Relaxed structures: I-42d SiO2(001) on Fm-3m ThO2(111)

3 cells of SiO2(001) on 5 of ThO2(111), with [1-10] along [1-21]; the film is strained by −0.9% and −4.7% in the plane and +1.6% along its normal. The learned potential PET-MAD placed the film on the substrate, for up to three pairs of terminations. DFT then relaxed up to 6 Å on each side of the interface, with the rest of the substrate held and the rest of the film rigid, and the same atoms of each slab alone.

The interface (120 O, 30 Si and 30 Th atoms), relaxed in r2SCAN+rVV10:
180
Lattice="0 6.8458 0 -9.8811 -3.4229 0 0 0 50.4" pbc="T T F"
O -7.91 0.001 6.778
O -3.957 0.001 6.778
O -0.005 0.001 6.778
O -5.933 3.424 6.778
O -1.981 3.424 6.778
Th -7.908 -2.283 7.514
Th -5.931 1.14 7.514
Th -1.979 1.14 7.514
Th -3.955 4.563 7.514
Th -0.003 4.563 7.514
O -5.93 -1.138 8.354
O -7.906 2.284 8.354
O -3.954 2.284 8.354
O -0.001 2.284 8.354
O -1.977 5.707 8.354
O -7.905 -2.282 9.865
O -5.928 1.14 9.865
O -1.976 1.14 9.865
O -3.952 4.563 9.865
O 0 4.563 9.865
Th -5.931 -1.141 10.683
Th -7.907 2.282 10.683
Th -3.955 2.282 10.683
Th -0.002 2.282 10.683
Th -1.978 5.705 10.683
O -7.905 0 11.499
O -3.952 0 11.499
O 0 0 11.499
O -5.929 3.423 11.499
O -1.976 3.423 11.499
O -5.929 -1.141 13.113
O -7.905 2.282 13.113
O -3.952 2.282 13.113
O 0 2.282 13.113
O -1.976 5.705 13.113
Th -7.905 0 13.92
Th -3.952 0 13.92
Th 0 0 13.92
Th -5.929 3.423 13.92
Th -1.976 3.423 13.92
O -7.905 -2.282 14.727
O -5.929 1.141 14.727
O -1.976 1.141 14.727
O -3.952 4.564 14.727
O 0 4.564 14.727
O -7.905 0 16.34
O -3.952 0 16.34
O 0 0 16.34
O -5.929 3.423 16.34
O -1.976 3.423 16.34
Th -7.905 -2.282 17.147
Th -5.929 1.141 17.147
Th -1.976 1.141 17.147
Th -3.952 4.564 17.147
Th 0 4.564 17.147
O -5.929 -1.141 17.954
O -7.905 2.282 17.954
O -3.952 2.282 17.954
O 0 2.282 17.954
O -1.976 5.705 17.954
O -7.902 -2.289 19.573
O -5.927 1.127 19.555
O -1.977 1.167 19.578
O -0.005 4.544 19.565
O -3.946 4.58 19.574
Th -7.909 2.266 20.315
Th -9.879 -1.15 20.373
Th -5.895 -1.144 20.398
Th -3.946 2.281 20.389
Th -2.001 5.738 20.407
O -7.875 -0.046 21.236
O -3.955 0.063 21.19
O -5.886 3.382 21.169
O -2.006 3.505 21.23
O -0.037 6.797 21.183
O -7.893 2.301 22.592
O -0.127 2.223 22.668
O -5.725 -1.26 22.789
O -3.836 2.298 22.935
O -2.131 5.796 22.954
Th -6.05 3.353 23.543
Th -7.945 0.054 23.583
Th -9.733 3.391 23.587
Th -1.909 3.456 23.573
Th -4.056 0.021 23.749
O -0.093 4.493 24.027
O -7.884 -2.149 24.094
O -5.963 1.09 24.126
O -1.164 1.459 24.913
O -4.158 4.559 24.983
O -8.167 2.262 25.129
O -3.306 0.556 25.951
O -6.048 3.306 26.128
Si -1.926 1.244 26.336
Si -4.953 4.506 26.401
Si -7.435 2.49 26.502
O -5.614 -0.883 26.687
O -2.045 2.788 26.927
O -7.259 1.041 27.217
O -0.976 0.428 27.395
O -8.209 3.52 27.464
O -4.218 4.011 27.73
Si -6.198 0.035 27.904
Si -2.808 3.412 28.21
Si -9.554 -3.183 28.326
O -5.23 1.046 28.712
O -2.089 4.693 28.842
O -6.79 -1.056 28.936
O -9.664 2.319 29.226
O -9.275 -1.921 29.305
O -3.023 2.248 29.314
Si -4.399 1.668 29.944
Si -7.853 -1.579 30.022
Si -1.084 5.18 29.987
O -5.038 2.891 30.797
O -1.655 -0.448 30.88
O -0.783 3.894 30.907
O -7.348 3.986 30.875
O -8.12 -0.342 31.014
O -4.125 0.442 30.953
Si -9.445 0.019 31.842
Si -2.858 0.019 31.842
Si -6.151 3.442 31.842
O -9.859 -1.24 32.76
O -9.031 1.279 32.759
O -2.443 1.279 32.759
O -6.565 2.183 32.76
O -5.737 4.702 32.759
O -3.272 5.606 32.76
Si -7.798 1.731 33.696
Si -1.211 1.731 33.696
Si -4.505 5.154 33.696
O -4.919 -0.431 34.612
O -7.385 0.471 34.614
O -0.797 0.471 34.614
O -8.213 2.992 34.612
O -1.625 2.992 34.612
O -4.091 3.894 34.614
Si -6.151 0.019 35.549
Si -9.445 3.442 35.549
Si -2.858 3.442 35.549
O -9.031 -2.144 36.467
O -6.565 -1.24 36.467
O -5.737 1.279 36.467
O -9.859 2.183 36.467
O -3.272 2.183 36.467
O -2.443 4.702 36.467
Si -7.798 -1.692 37.404
Si -4.505 1.731 37.404
Si -1.211 5.154 37.404
O -4.058 0.482 38.324
O -7.352 3.905 38.324
O -0.764 3.905 38.324
O -8.207 -0.471 38.364
O -1.62 -0.471 38.364
O -4.914 2.952 38.364
Si -9.367 0.184 39.26
Si -2.779 0.184 39.26
Si -6.073 3.607 39.26
O -5.517 -1.873 39.897
O -8.81 1.549 39.897
O -2.223 1.549 39.897
O -9.803 -0.788 40.476
O -3.216 -0.788 40.476
O -6.51 2.635 40.476
Si -4.615 -1.282 41.098
Si -7.909 2.141 41.098
Si -1.322 2.141 41.098
O -5.451 -0.071 41.766
O -8.745 3.352 41.766
O -2.157 3.352 41.766
O -7.68 1.052 42.261
O -1.093 1.052 42.261
O -4.386 4.474 42.261
Si -6.761 -0.17 42.708
Si -3.467 3.253 42.708
Si -0.173 6.676 42.708
O -7.154 -1.291 43.64
O -3.861 2.132 43.64
O -0.567 5.555 43.64

The strained slab of I-42d SiO2(001) alone (60 O and 30 Si atoms), relaxed in r2SCAN+rVV10:
90
Lattice="0 6.8458 0 -9.8811 -3.4229 0 0 0 32" pbc="T T F"
O -8.704 2.345 6.854
O -6.119 3.19 7.502
Si -7.597 2.374 7.89
O -3.226 0.518 7.97
O -5.56 -1.04 8.401
Si -5.383 4.25 8.367
Si -1.931 1.129 8.458
O -7.165 0.945 8.616
O -1.761 2.716 8.781
O -0.639 0.357 8.939
O -4.176 3.744 9.222
O -7.863 3.351 9.256
Si -6.187 0.057 9.482
Si -2.743 3.376 9.886
Si -9.29 3.54 9.956
O -5.263 1.076 10.345
O -2.196 4.725 10.545
O -6.745 -1.021 10.572
O -9.179 -2.004 10.921
O -9.633 2.231 10.856
O -3.005 2.208 10.978
Si -7.801 -1.572 11.65
Si -4.405 1.641 11.582
Si -1.078 5.175 11.625
O -5.011 2.88 12.435
O -1.617 -0.44 12.519
O -0.775 3.881 12.542
O -7.305 3.995 12.508
O -8.105 -0.342 12.638
O -4.113 0.413 12.582
Si -9.423 0.013 13.473
Si -2.836 0.013 13.473
Si -6.129 3.436 13.473
O -9.837 -1.247 14.391
O -9.009 1.273 14.39
O -2.421 1.273 14.39
O -6.544 2.176 14.391
O -5.715 4.696 14.39
O -3.25 5.599 14.391
Si -7.776 1.724 15.328
Si -1.189 1.724 15.328
Si -4.483 5.147 15.328
O -4.897 -0.438 16.244
O -7.363 0.464 16.245
O -0.776 0.464 16.245
O -8.191 2.985 16.244
O -1.603 2.985 16.244
O -4.069 3.887 16.245
Si -6.129 0.013 17.181
Si -9.423 3.436 17.181
Si -2.836 3.436 17.181
O -9.009 -2.15 18.098
O -6.544 -1.247 18.099
O -5.715 1.273 18.098
O -9.837 2.176 18.099
O -3.25 2.176 18.099
O -2.421 4.696 18.098
Si -7.776 -1.699 19.035
Si -4.483 1.724 19.035
Si -1.189 5.147 19.035
O -8.185 -0.478 19.996
O -1.598 -0.478 19.996
O -4.036 0.476 19.955
O -4.892 2.945 19.996
O -7.33 3.899 19.955
O -0.742 3.899 19.955
Si -9.345 0.178 20.892
Si -2.757 0.178 20.892
Si -6.051 3.601 20.892
O -5.495 -1.88 21.528
O -8.788 1.543 21.528
O -2.201 1.543 21.528
O -9.782 -0.794 22.107
O -3.194 -0.794 22.107
O -6.488 2.629 22.107
Si -4.593 -1.289 22.729
Si -7.887 2.134 22.729
Si -1.3 2.134 22.729
O -5.429 -0.077 23.398
O -8.723 3.345 23.398
O -2.135 3.345 23.398
O -7.658 1.045 23.892
O -1.071 1.045 23.892
O -4.364 4.468 23.892
Si -6.739 -0.176 24.339
Si -3.445 3.247 24.339
Si -0.151 6.67 24.339
O -7.132 -1.297 25.271
O -3.839 2.126 25.271
O -0.545 5.549 25.271
